Relaxed surfaces of Mg3Pd4In2 (R-3m)

Miller indices refer to the conventional cell with roughly a = 4.5 Å, c = 26.9 Å. A slab's termination, or an adsorbate's site, needn't be the most stable one. Unless it was free, the lattice is the bulk crystal's, which may come from another functional.

A (11-20) slab (10 In, 15 Mg and 20 Pd atoms), relaxed in r2SCAN+rVV10:
45
Lattice="7.7275 0 0 2.5758 9.0925 0 0 0 23.2629" pbc="T T F"
Mg 0 0 7.066
Mg 5.137 1.772 7.104
In 2.563 3.68 7.113
In 7.74 5.412 7.113
Mg 5.166 7.32 7.104
Pd 2.562 0.945 7.335
Pd 7.764 2.671 7.315
Pd 2.54 6.422 7.315
Pd 7.741 8.147 7.335
Mg 3.864 0 9.433
Pd 6.447 0.904 9.357
Pd 3.888 2.657 9.389
In 6.426 3.699 9.403
In 3.877 5.393 9.403
Pd 6.415 6.436 9.389
Pd 3.856 8.189 9.357
Mg 1.285 1.833 9.454
Mg 9.019 7.26 9.454
Mg 0 0 11.631
Pd 2.581 0.902 11.631
Mg 5.166 1.828 11.631
Pd 7.709 2.665 11.631
In 2.591 3.68 11.631
In 7.712 5.413 11.631
Pd 2.594 6.427 11.631
Mg 5.138 7.265 11.631
Pd 7.722 8.191 11.631
Mg 3.864 0 13.83
Mg 1.285 1.833 13.809
Mg 9.019 7.26 13.809
Pd 6.447 0.904 13.906
Pd 3.888 2.657 13.874
In 6.426 3.699 13.86
In 3.877 5.393 13.86
Pd 6.415 6.436 13.874
Pd 3.856 8.189 13.906
Pd 2.562 0.945 15.928
Pd 7.764 2.671 15.948
Pd 2.54 6.422 15.948
Pd 7.741 8.147 15.928
Mg 0 0 16.197
Mg 5.137 1.772 16.159
In 2.563 3.68 16.15
In 7.74 5.412 16.15
Mg 5.166 7.32 16.159

A (0001) slab (4 In, 6 Mg and 8 Pd atoms), relaxed in r2SCAN+rVV10:
18
Lattice="4.4615 0 0 -2.2307 3.8637 0 0 0 30.8096" pbc="T T F"
In 0 0 7.221
Pd 0 2.576 8.172
Mg 2.231 1.288 9.018
Pd 0 0 10.01
Mg 0 2.576 10.837
Pd 2.231 1.288 11.763
Mg 0 0 12.72
Pd 0 2.576 13.5
In 2.231 1.288 14.558
In 0 2.576 16.251
Pd 2.231 1.288 17.31
Mg 0 0 18.089
Pd 0 2.576 19.047
Mg 2.231 1.288 19.972
Pd 0 0 20.8
Mg 0 2.576 21.791
Pd 2.231 1.288 22.637
In 0 0 23.589

A (10-17) slab (8 In, 12 Mg and 16 Pd atoms), relaxed in r2SCAN+rVV10:
36
Lattice="4.4615 0 0 -2.2307 12.8043 0 0 0 24.6933" pbc="T T F"
In 0.002 4.05 7.354
Pd 2.233 5.583 7.523
Mg 0.002 7.134 7.528
Mg 0.002 10.169 8.123
Pd 2.232 8.583 8.161
Mg 2.233 0.381 8.643
Pd 2.233 11.602 8.698
Pd 0.004 1.851 9.065
In 2.234 3.447 9.267
In 2.234 6.579 9.979
Pd 0.002 8.245 10.095
Mg 2.233 9.707 10.533
Pd 0.002 11.285 10.715
Mg 0.002 0.025 11.005
Pd 2.233 1.524 11.243
Mg 0.002 3.104 11.473
Pd 2.233 4.568 11.799
In 0.002 6.243 12.028
In -0.002 9.282 12.665
Pd 2.229 10.957 12.895
Mg -0.002 12.421 13.22
Pd -0.003 1.196 13.45
Mg 2.229 2.696 13.688
Pd -0.002 4.24 13.979
Mg 2.229 5.818 14.161
Pd -0.002 7.28 14.598
In 2.227 8.945 14.714
In 2.228 12.078 15.426
Pd 2.227 0.87 15.629
Pd 2.229 3.923 15.995
Mg -0.002 2.339 16.051
Pd 2.229 6.941 16.533
Mg -0.002 5.355 16.57
Mg -0.002 8.391 17.166
Pd 2.228 9.941 17.171
In -0.002 11.474 17.339

A (11-23) slab (10 In, 15 Mg and 20 Pd atoms), relaxed in r2SCAN+rVV10:
45
Lattice="7.7275 0 0 -1.2879 9.3621 0 0 0 24.7637" pbc="T T F"
In 0.17 5.187 7.318
Pd 2.53 6.333 7.613
Mg 5.181 7.129 7.59
Pd 0.01 7.89 7.994
Mg 2.583 8.885 7.967
Pd 6.439 0.305 8.433
Mg 1.265 1.264 8.406
In 6.431 2.999 8.715
Pd 3.904 1.985 8.834
In 3.803 4.64 9.22
Pd 6.363 5.683 9.568
Mg 1.28 6.546 9.872
Pd 3.861 7.394 9.964
Mg 6.436 8.28 10.251
Pd 1.281 9.206 10.392
Mg 5.153 0.7 10.709
Pd -0.004 1.536 10.837
In 2.543 2.529 11.109
In -0.045 4.187 11.464
Pd 2.59 5.178 11.732
Mg 5.13 5.975 11.949
Pd -0.018 6.891 12.176
Mg 2.576 7.768 12.382
Pd 5.169 8.644 12.587
Mg 1.31 0.198 12.815
Pd 3.85 0.995 13.031
In 6.484 1.986 13.3
In 3.897 3.644 13.654
Pd 6.444 4.637 13.926
Mg 1.286 5.473 14.054
Pd 3.871 6.33 14.372
Mg 6.443 7.255 14.513
Pd 1.291 8.141 14.8
Mg 3.872 8.989 14.891
Pd 0.076 0.49 15.196
In 2.637 1.533 15.544
Pd 2.536 4.188 15.93
In 0.009 3.174 16.049
Pd 0 5.868 16.331
Mg 5.174 4.909 16.358
Mg 2.569 6.65 16.796
Pd 5.141 7.645 16.77
Mg -0.029 8.406 17.174
Pd 2.622 9.202 17.151
In 6.27 0.986 17.446

A (1 0 -1 16) slab (14 In, 21 Mg and 28 Pd atoms), relaxed in r2SCAN+rVV10:
63
Lattice="4.4615 0 0 0 22.5234 0 0 0 26.2885" pbc="T T F"
In 0 8.721 7.303
Mg 0 5.656 7.789
Pd 2.231 7.191 7.753
Mg 0 2.649 8.316
Pd 2.231 4.204 8.382
In 2.231 12.253 8.81
Pd 2.231 1.211 8.918
Mg 0 22.093 8.924
Pd 0 10.696 9.203
Pd 2.231 20.613 9.342
Mg 2.231 9.204 9.486
In 0 18.97 9.551
Pd 0 7.641 9.858
Mg 2.231 6.163 10.133
In 0 15.836 10.159
Pd 0 4.632 10.393
Pd 2.231 14.263 10.685
Mg 2.231 3.088 10.768
Pd 0 1.585 10.855
Mg 0 12.769 10.941
In 2.231 22.475 11.281
Pd 2.231 11.185 11.387
Mg 0 9.668 11.665
In 2.231 19.394 11.743
Pd 2.231 8.138 12.004
Pd 0 17.809 12.141
Mg 0 6.591 12.366
Mg 2.231 16.328 12.39
Pd 2.231 5.104 12.549
Pd 0 14.774 12.809
In 0 3.482 12.922
Mg 2.231 13.233 13.144
In 0 0.459 13.366
Pd 0 11.691 13.479
Pd 2.231 21.361 13.74
Mg 2.231 10.137 13.898
Mg 0 19.874 13.923
Pd 0 8.656 14.147
Pd 2.231 18.327 14.285
In 2.231 7.071 14.545
Mg 0 16.797 14.623
Pd 2.231 15.28 14.901
In 2.231 3.99 15.007
Mg 0 13.696 15.348
Pd 0 2.357 15.434
Mg 2.231 0.853 15.52
Pd 2.231 12.202 15.603
Pd 0 21.833 15.896
In 0 10.629 16.13
Mg 2.231 20.302 16.156
Pd 0 18.825 16.431
In 0 7.495 16.738
Mg 2.231 17.261 16.803
Pd 2.231 5.852 16.947
Pd 0 15.769 17.086
Pd 2.231 2.731 17.371
Mg 0 4.372 17.364
In 2.231 14.212 17.478
Pd 2.231 22.261 17.907
Mg 0 1.293 17.972
Pd 2.231 19.274 18.536
Mg 0 20.809 18.499
In 0 17.745 18.986

A (1 0 -1 10) slab (10 In, 15 Mg and 20 Pd atoms), relaxed in r2SCAN+rVV10:
45
Lattice="4.4615 0 0 0 15.7653 0 0 0 23.3706" pbc="T T F"
Mg 2.231 0.005 7.108
Mg 2.231 3.17 7.098
Mg 2.231 6.267 7.127
In 2.231 9.417 7.108
In 2.231 12.613 7.163
Pd 0 14.241 7.276
Pd 0 1.613 7.414
Pd 0 4.692 7.427
Pd 0 7.795 7.362
Pd 2.231 1.62 9.377
Mg 0 9.418 9.438
Pd 2.231 10.929 9.444
In 0 12.558 9.385
Pd 2.231 4.729 9.467
Mg 0 6.307 9.494
Pd 2.231 7.837 9.461
In 0 15.699 9.522
Mg 0 3.135 9.554
In 2.231 0.007 11.635
Mg 2.231 12.577 11.634
In 2.231 3.099 11.736
Pd 0 4.783 11.664
Mg 2.231 6.295 11.737
Pd 0 7.876 11.707
Mg 2.231 9.436 11.685
Pd 0 10.996 11.663
Pd 0 14.088 11.707
In 0 3.172 13.849
Mg 0 15.737 13.817
Pd 2.231 7.943 13.927
Mg 0 9.454 13.933
Pd 2.231 11.035 13.91
Mg 0 12.565 13.877
Pd 2.231 14.142 13.904
Pd 2.231 1.486 13.993
In 0 6.314 13.986
Pd 0 14.18 15.943
Pd 0 1.494 15.956
Pd 0 11.076 16.009
Pd 0 4.631 16.095
In 2.231 6.259 16.208
Mg 2.231 12.605 16.243
Mg 2.231 3.102 16.263
In 2.231 9.455 16.262
Mg 2.231 15.702 16.272

A (2 0 -2 17) slab (18 In, 27 Mg and 36 Pd atoms), relaxed in r2SCAN+rVV10:
81
Lattice="4.4615 0 0 -2.2307 28.4616 0 0 0 25.1227" pbc="T T F"
Mg 0 6.791 7.249
In 0 3.696 7.343
Pd 2.231 5.239 7.375
Mg 0 9.871 7.521
Pd 2.231 8.297 7.72
Mg 0 12.931 7.767
Pd 2.231 11.341 7.959
In 0 16.06 7.983
Pd 2.231 14.419 8.126
In 0 19.211 8.27
Pd 2.231 20.829 8.512
Mg 0 22.363 8.463
Mg 0 25.528 8.72
Pd 2.231 23.95 8.903
Mg 2.231 0.149 8.98
Pd 2.231 27.029 9.165
Pd 0 1.669 9.263
In 2.231 3.276 9.315
In 2.231 6.472 9.724
Pd 0 8.147 9.691
Mg 2.231 9.639 9.971
Pd 0 11.221 10.004
Mg 2.231 12.781 10.148
Pd 0 14.3 10.216
Mg 2.231 15.869 10.319
Pd 0 17.369 10.436
In 2.231 18.996 10.486
Pd 0 23.804 10.848
In 2.231 22.109 10.865
Mg 2.231 25.303 11.157
Pd 0 26.906 11.196
Mg 0 0.019 11.347
Pd 2.231 1.545 11.454
Mg 0 3.15 11.538
Pd 2.231 4.646 11.729
In 0 6.341 11.809
In 0 9.424 12.156
Pd 2.231 11.101 12.202
Mg 0 12.598 12.384
Pd 2.231 14.165 12.472
Mg 0 15.717 12.561
Pd 2.231 17.268 12.651
Mg 0 18.836 12.739
Pd 2.231 20.333 12.921
In 0 22.01 12.967
In 0 25.093 13.314
Pd 2.231 26.788 13.393
Mg 0 28.284 13.585
Pd 0 1.427 13.669
Mg 2.231 2.954 13.776
Pd 0 4.528 13.926
Mg 2.231 6.131 13.965
Pd 0 7.63 14.274
In 2.231 9.325 14.258
In 2.231 12.438 14.636
Pd 0 14.065 14.687
Mg 2.231 15.565 14.804
Pd 0 17.134 14.907
Mg 2.231 18.652 14.975
Pd 0 20.213 15.119
Mg 2.231 21.795 15.151
Pd 0 23.287 15.432
In 2.231 24.962 15.399
In 2.231 28.158 15.808
Pd 2.231 1.303 15.86
Pd 2.231 4.405 15.958
Mg 0 2.823 16.143
Pd 2.231 7.483 16.22
Mg 0 5.906 16.403
Pd 2.231 10.604 16.61
Mg 0 9.071 16.659
In 0 12.223 16.852
Pd 2.231 17.014 16.997
In 0 15.373 17.14
Pd 2.231 20.092 17.163
Mg 0 18.503 17.356
Pd 2.231 23.137 17.402
Mg 0 21.562 17.602
Pd 2.231 26.195 17.748
In 0 27.738 17.78
Mg 0 24.643 17.874

A (1 0 -1 13) slab (12 In, 18 Mg and 24 Pd atoms), relaxed in r2SCAN+rVV10:
54
Lattice="4.4615 0 0 -2.2307 19.0525 0 0 0 25.1253" pbc="T T F"
In 0 10.331 7.239
Mg 0 7.224 7.498
Pd 2.231 8.773 7.58
Mg 0 4.173 7.806
Pd 2.231 5.729 7.98
Mg 0 1.044 8.179
Pd 2.231 2.681 8.301
Pd 0 18.591 8.512
In 2.231 16.94 8.594
In 2.231 13.793 8.921
Pd 0 12.174 9.281
Mg 2.231 10.672 9.444
Pd 0 9.057 9.698
Mg 2.231 7.555 9.867
Pd 0 5.994 10.006
Pd 0 2.907 10.252
Mg 2.231 4.427 10.271
In 2.231 1.25 10.574
In 0 17.169 10.805
Pd 2.231 15.56 11.086
Mg 0 14.049 11.215
Pd 2.231 12.493 11.469
Mg 0 10.943 11.651
Pd 2.231 9.383 11.871
Mg 0 7.797 12.108
Pd 2.231 6.301 12.192
In 0 4.643 12.444
In 0 1.584 12.681
Pd 0 18.978 12.933
Mg 2.231 17.483 13.017
Pd 0 15.897 13.255
Mg 2.231 14.336 13.474
Pd 0 12.786 13.656
Mg 2.231 11.231 13.91
Pd 0 9.719 14.039
In 2.231 8.11 14.32
In 2.231 4.977 14.551
Mg 2.231 1.8 14.854
Pd 0 3.319 14.873
Pd 0 0.233 15.12
Mg 0 17.724 15.258
Pd 2.231 16.223 15.427
Mg 0 14.607 15.682
Pd 2.231 13.105 15.845
In 0 11.487 16.204
In 0 8.339 16.531
Pd 2.231 6.688 16.614
Pd 2.231 3.546 16.824
Mg 0 5.183 16.947
Pd 2.231 0.498 17.146
Mg 0 2.054 17.319
Pd 0 16.507 17.545
Mg 2.231 18.056 17.628
In 2.231 14.948 17.886

A (01-12) slab (12 In, 18 Mg and 24 Pd atoms), relaxed in r2SCAN+rVV10:
54
Lattice="8.9229 0 0 0 9.4503 0 0 0 25.4923" pbc="T T F"
Mg 8.919 0.068 7.291
Mg 2.345 7.464 7.941
Mg 6.577 7.464 7.942
Pd 4.456 2.459 8.056
Pd 8.922 2.531 8.104
In 4.461 5.153 8.603
In 8.921 5.161 8.623
Pd 2.205 0.507 8.726
Pd 6.713 0.508 8.722
Pd 0.002 7.809 9.295
In 2.259 3.17 9.367
In 6.659 3.169 9.36
Pd 4.459 7.852 9.413
Pd 2.231 5.843 10.082
Pd 6.692 5.844 10.083
Mg 4.46 1.008 10.163
Mg 8.922 1.039 10.207
Mg 2.218 8.392 10.893
Mg 6.704 8.394 10.892
Pd 6.686 1.499 11.648
Mg 4.464 6.283 11.604
Mg 8.921 6.288 11.599
Pd 2.234 1.498 11.658
In 2.236 4.149 12.31
In 6.689 4.153 12.318
Pd 0.001 8.911 12.386
Pd 4.459 8.908 12.389
Pd 2.229 6.83 13.107
Pd 6.695 6.833 13.103
In 4.465 2.138 13.175
In 8.918 2.141 13.182
Pd 4.467 4.792 13.844
Pd 8.92 4.793 13.834
Mg 2.233 0.003 13.893
Mg 6.689 0.008 13.888
Mg 0.013 7.349 14.6
Mg 4.45 7.347 14.6
Mg 2.232 5.252 15.286
Mg 6.694 5.283 15.329
Pd 0 0.448 15.411
Pd 4.461 0.447 15.409
In 4.495 3.122 16.132
In 8.895 3.121 16.126
Pd 6.694 7.889 16.079
Pd 2.229 7.932 16.198
Pd 0.026 5.784 16.766
Pd 4.44 5.783 16.77
In 2.232 1.13 16.87
In 6.693 1.138 16.89
Pd 2.232 3.76 17.388
Pd 6.697 3.832 17.436
Mg 4.576 8.278 17.551
Mg 8.809 8.277 17.552
Mg 2.235 6.223 18.201

A (1 1 -2 12) slab (14 In, 21 Mg and 28 Pd atoms), relaxed in r2SCAN+rVV10 with the first 24 atoms held:
63
Lattice="7.7275 0 0 2.5758 12.7394 0 0 0 25.2168" pbc="T T F"
Pd 3.864 0.333 10.622
Mg 9.015 6.743 10.661
In 7.727 3.857 10.955
Pd 5.152 10.26 10.988
In 6.44 1.07 11.346
Pd 3.864 7.407 11.313
Mg 7.727 10.924 11.639
Pd 2.576 4.594 11.678
Mg 6.44 8.052 11.946
Pd 2.576 11.51 12.215
Mg 5.152 5.18 12.254
In 3.864 2.294 12.547
Pd 9.015 8.697 12.58
Pd 7.727 5.844 12.905
In 5.152 12.247 12.938
Mg 3.864 9.361 13.231
Pd 6.44 3.031 13.27
Mg 2.576 6.49 13.539
Mg 1.288 3.618 13.846
Pd 6.44 9.948 13.807
In 7.727 0.732 14.139
Pd 5.152 7.135 14.172
Pd 3.864 4.282 14.497
In 9.015 10.685 14.53
Mg 2.715 12.7 7.244
Pd 3.861 3.37 7.619
Mg 9.109 9.81 7.562
In 7.954 6.697 7.846
Pd 2.527 0.663 8.037
In 6.424 4.105 8.08
Pd 3.807 10.575 8.302
Mg 5.153 1.315 8.445
Pd 2.567 7.747 8.583
Mg 6.398 11.156 8.664
Pd 7.702 1.884 9.029
Mg 5.154 8.335 8.964
In 3.827 5.469 9.263
Pd 8.952 11.819 9.343
Pd 7.687 8.964 9.666
In 2.524 2.677 9.779
Pd 6.409 6.186 10.054
Mg 3.84 12.505 10.126
Mg 2.55 9.605 10.395
Mg 7.732 7.788 14.766
Pd 2.559 1.476 14.877
Mg 6.455 4.933 15.087
Mg 5.18 2.031 15.34
Pd 2.618 8.357 15.436
In 6.473 11.878 15.706
Pd 1.327 5.596 15.823
Pd 7.753 2.731 16.074
In 5.201 9.063 16.236
Pd 9.014 12.697 16.415
Mg 3.886 6.189 16.515
Mg 2.578 3.396 16.776
Pd 6.477 6.777 16.894
Mg 1.24 0.587 17.128
Pd 5.188 3.905 17.14
Pd 3.919 1.184 17.419
In 2.582 10.476 17.368
In 8.774 7.884 17.618
Pd 5.118 11.209 17.845
Mg 7.597 4.631 17.899

A (2 1 -3 16) slab (20 In, 30 Mg and 40 Pd atoms), relaxed in r2SCAN+rVV10:
90
Lattice="11.8039 0 0 5.0588 11.9722 0 0 0 25.3023" pbc="T T F"
Mg 10.018 0.624 7.295
Pd 6.777 6.927 7.407
In 4.38 5.809 7.687
Mg 10.096 10.695 7.655
Pd 12.622 11.727 7.732
In 10.643 3.988 7.897
Mg 5.038 8.787 7.97
Pd 7.659 9.654 8.127
Mg 5.86 1.703 8.223
Pd 8.469 2.521 8.244
In 11.815 6.683 8.437
Pd 14.388 7.709 8.396
Pd 3.454 0.573 8.725
Mg 5.975 11.656 8.694
In 6.897 4.608 8.836
Pd 15.216 10.619 9.025
Mg 12.678 9.553 9.191
Mg 1.765 2.594 9.28
Pd 4.281 3.568 9.261
Pd 10.149 8.654 9.394
Pd 11.034 1.614 9.581
In 7.655 7.534 9.779
Mg 8.474 0.588 9.977
In 2.499 5.564 10.042
Pd 10.989 11.555 10.117
Pd 11.837 4.434 10.306
Mg 8.462 10.522 10.43
Pd 5.898 9.611 10.493
Mg 9.28 3.507 10.584
Pd 6.758 2.534 10.76
In 15.203 8.506 10.834
Mg 4.248 1.555 11.024
In 10.167 6.503 11.115
Pd 1.703 0.552 11.196
Mg 16.045 11.511 11.442
Pd 7.596 5.412 11.459
Mg 5.07 4.507 11.621
Pd 13.51 10.535 11.649
Pd 2.528 3.465 11.851
In 10.981 9.426 11.893
Mg 11.821 2.471 12.076
In 5.915 7.48 12.288
Pd 9.277 1.469 12.354
Mg 6.751 0.464 12.575
Pd 3.354 6.374 12.552
Mg 12.641 5.43 12.728
Pd 9.293 11.492 12.75
Pd 10.116 4.425 12.948
In 6.733 10.386 13.015
Mg 7.571 3.422 13.227
In 13.47 8.44 13.41
Pd 5.06 2.428 13.451
Mg 2.518 1.387 13.682
Pd 10.941 7.331 13.653
Pd 11.797 0.482 13.844
Mg 8.406 6.355 13.86
Pd 5.886 5.341 14.106
In 14.284 11.363 14.188
Mg 3.34 4.339 14.278
Pd 12.634 3.36 14.543
In 9.248 9.36 14.468
Mg 10.112 2.386 14.718
Pd 6.749 8.255 14.809
Mg 4.185 7.344 14.872
Pd 7.555 1.459 14.996
Pd 13.462 6.311 15.185
In 5.089 0.33 15.26
Mg 10.918 5.305 15.325
In 4.992 10.332 15.523
Pd 8.358 4.28 15.721
Pd 14.302 9.212 15.908
Pd 3.307 2.326 16.041
Mg 5.823 3.299 16.022
Mg 11.773 8.313 16.112
Pd 9.235 7.247 16.277
In 0.692 1.286 16.466
Pd 4.134 5.32 16.577
Mg 6.672 6.21 16.608
Pd 10.063 10.157 16.906
In 12.636 11.183 16.865
Pd 10.923 3.372 17.058
Mg 13.532 4.191 17.08
Pd 4.988 8.212 17.175
Mg 7.609 9.079 17.332
In 8.749 1.906 17.405
In 3.209 0.085 17.615
Pd 11.829 6.139 17.57
Mg 14.355 7.171 17.647
Pd 5.87 10.939 17.896
Mg 9.374 5.269 18.008

A (10-11) slab (6 In, 9 Mg and 12 Pd atoms), relaxed in r2SCAN+rVV10:
27
Lattice="4.4615 0 0 -2.2307 9.1832 0 0 0 25.0561" pbc="T T F"
Mg 2.229 1.614 7.254
Pd -0.002 8.066 7.803
In 0 5.348 7.909
Pd -0.003 2.647 8.388
Mg 2.229 9.16 8.659
Pd 2.23 6.526 9.045
In 2.228 3.832 9.446
Pd 2.229 1.058 9.856
Mg 0 7.521 10.299
Mg -0.002 2.158 11.006
Pd 2.23 8.648 11.377
In 2.232 5.899 11.762
Pd 2.229 3.173 12.126
Mg 2.231 0.542 12.528
Pd 0.001 7.094 12.93
In -0.001 4.368 13.294
Pd 0.001 1.619 13.679
Mg 2.232 8.109 14.05
Mg 2.231 2.746 14.757
Pd 2.232 0.025 15.2
In 0.003 6.435 15.61
Pd 0 3.741 16.011
Mg 0.002 1.107 16.397
Pd 2.234 7.62 16.668
In 2.231 4.919 17.147
Pd 2.233 2.201 17.253
Mg 0.001 8.653 17.802
